Relaxed surfaces of CsRuIr2As3 (F222)

Miller indices refer to the conventional cell with roughly a = 5.7 Å, b = 17.0 Å, c = 15.2 Å. A slab's termination, or an adsorbate's site, needn't be the most stable one. Unless it was free, the lattice is the bulk crystal's, which may come from another functional.

A (001) slab with O added as an adsorbate (As24Cs8Ir16ORu8), relaxed in RPBE with the first 30 atoms held:
57
Lattice="2.8761 8.6465 0 -11.5044 0 0 0 0 32.4004" pbc="T T F"
Cs -7.211 7.187 7.448
Cs -1.459 7.187 7.448
As -7.187 4.27 9.549
As -1.435 4.27 9.549
As -10.043 1.472 9.567
As -4.291 1.472 9.567
As -4.335 7.176 9.583
As 1.417 7.176 9.583
Ir -8.621 5.748 10.928
Ru -5.757 5.73 10.936
Ir -2.869 5.748 10.928
Ru -0.005 5.73 10.936
Ru -8.623 2.877 10.961
Ir -5.751 2.857 10.96
Ru -2.871 2.877 10.961
Ir 0.001 2.857 10.96
Ir -8.624 8.637 10.959
Ir -5.756 8.638 10.959
Ir -2.872 8.637 10.959
Ir -0.003 8.638 10.959
As -7.208 1.453 12.342
As -1.455 1.453 12.342
As -10.064 4.315 12.318
As -4.312 4.315 12.318
As -7.172 7.153 12.322
As -1.42 7.153 12.322
Cs -4.314 6.898 14.943
Cs 1.438 6.898 14.943
Cs -10.065 1.749 14.959
Cs -4.313 1.749 14.959
As -7.205 1.478 17.575
As -1.391 1.475 17.577
As -10.069 4.313 17.587
As -4.316 4.34 17.585
As -7.217 7.18 17.565
As -1.459 7.153 17.558
Ru -5.786 2.922 18.938
Ir -2.851 2.898 18.943
Ru -8.63 5.754 18.95
Ir -5.761 5.78 18.949
Ir 0 5.77 18.948
Ir -2.906 8.621 18.913
Ir 0.016 8.625 18.925
Ir -8.632 2.882 18.979
Ru -0.005 2.897 18.979
Ru -2.877 5.754 18.951
Ir -5.757 8.641 18.953
Ir 2.872 8.637 18.956
As -4.344 1.461 20.179
As -10.089 1.454 20.343
As -4.3 7.166 20.345
As 1.458 7.157 20.346
As -7.197 4.358 20.358
As -1.437 4.353 20.36
O -4.306 1.376 21.913
Cs -7.074 1.439 22.617
Cs -1.564 1.43 22.623

A (001) slab with O added as an adsorbate (As24Cs8Ir16ORu8), relaxed in RPBE with the first 30 atoms held:
57
Lattice="2.8761 8.6465 0 -11.5044 0 0 0 0 32.4004" pbc="T T F"
Cs -7.211 7.187 7.448
Cs -1.459 7.187 7.448
As -7.187 4.27 9.549
As -1.435 4.27 9.549
As -10.043 1.472 9.567
As -4.291 1.472 9.567
As -4.335 7.176 9.583
As 1.417 7.176 9.583
Ir -8.621 5.748 10.928
Ru -5.757 5.73 10.936
Ir -2.869 5.748 10.928
Ru -0.005 5.73 10.936
Ru -8.623 2.877 10.961
Ir -5.751 2.857 10.96
Ru -2.871 2.877 10.961
Ir 0.001 2.857 10.96
Ir -8.624 8.637 10.959
Ir -5.756 8.638 10.959
Ir -2.872 8.637 10.959
Ir -0.003 8.638 10.959
As -7.208 1.453 12.342
As -1.455 1.453 12.342
As -10.064 4.315 12.318
As -4.312 4.315 12.318
As -7.172 7.153 12.322
As -1.42 7.153 12.322
Cs -4.314 6.898 14.943
Cs 1.438 6.898 14.943
Cs -10.065 1.749 14.959
Cs -4.313 1.749 14.959
As -7.158 1.482 17.584
As -1.408 1.51 17.576
As -10.054 4.304 17.603
As -4.303 4.322 17.589
As -7.179 7.18 17.571
As -1.468 7.184 17.565
Ir -11.484 0.018 18.917
Ir -2.872 0.017 18.923
Ru -8.595 5.739 18.939
Ir -0.01 5.765 18.932
Ir -8.613 0.001 18.953
Ir -5.746 0.004 18.953
Ir -8.607 2.878 18.986
Ru -5.745 2.903 18.976
Ir -2.861 2.891 18.978
Ru 0.005 2.905 18.981
Ir -5.737 5.775 18.953
Ru -2.862 5.758 18.954
As 1.474 7.171 20.232
As -10.081 1.452 20.335
As -4.318 1.461 20.332
As -4.28 7.165 20.345
As -7.173 4.359 20.365
As -1.43 4.363 20.369
O 1.416 7.35 21.928
Cs -7.204 1.441 22.509
Cs -1.447 1.384 22.671

A (001) slab with H2O added as an adsorbate (As24Cs8H2Ir16ORu8), relaxed in RPBE with the first 30 atoms held:
59
Lattice="2.8761 8.6465 0 -11.5044 0 0 0 0 32.4004" pbc="T T F"
Cs -7.211 7.187 7.448
Cs -1.459 7.187 7.448
As -7.187 4.27 9.549
As -1.435 4.27 9.549
As -10.043 1.472 9.567
As -4.291 1.472 9.567
As -4.335 7.176 9.583
As 1.417 7.176 9.583
Ir -8.621 5.748 10.928
Ru -5.757 5.73 10.936
Ir -2.869 5.748 10.928
Ru -0.005 5.73 10.936
Ru -8.623 2.877 10.961
Ir -5.751 2.857 10.96
Ru -2.871 2.877 10.961
Ir 0.001 2.857 10.96
Ir -8.624 8.637 10.959
Ir -5.756 8.638 10.959
Ir -2.872 8.637 10.959
Ir -0.003 8.638 10.959
As -7.208 1.453 12.342
As -1.455 1.453 12.342
As -10.064 4.315 12.318
As -4.312 4.315 12.318
As -7.172 7.153 12.322
As -1.42 7.153 12.322
Cs -4.314 6.898 14.943
Cs 1.438 6.898 14.943
Cs -10.065 1.749 14.959
Cs -4.313 1.749 14.959
As -7.184 1.489 17.575
As -1.442 1.488 17.582
As -4.332 4.322 17.583
As 1.416 4.325 17.592
As -7.233 7.178 17.556
As -1.473 7.188 17.567
Ir -5.775 0.004 18.944
Ru -8.647 5.762 18.95
Ir -5.77 5.784 18.936
Ru -2.896 5.766 18.943
Ir -5.763 8.645 18.929
Ir 2.848 8.642 18.936
Ir -2.893 0.005 18.955
Ir -8.639 2.888 18.972
Ru -5.775 2.907 18.97
Ir -2.892 2.888 18.974
Ru -0.027 2.907 18.977
Ir -0.02 5.784 18.952
As -10.103 1.44 20.302
As -4.357 1.464 20.331
As -7.2 4.369 20.349
As -4.314 7.172 20.335
As 1.441 7.173 20.344
As -1.468 4.37 20.352
H -10.119 3.403 22.152
Cs -7.266 1.494 22.532
Cs -1.439 1.514 22.532
O -10.112 3.599 23.113
H 1.385 4.571 23.119
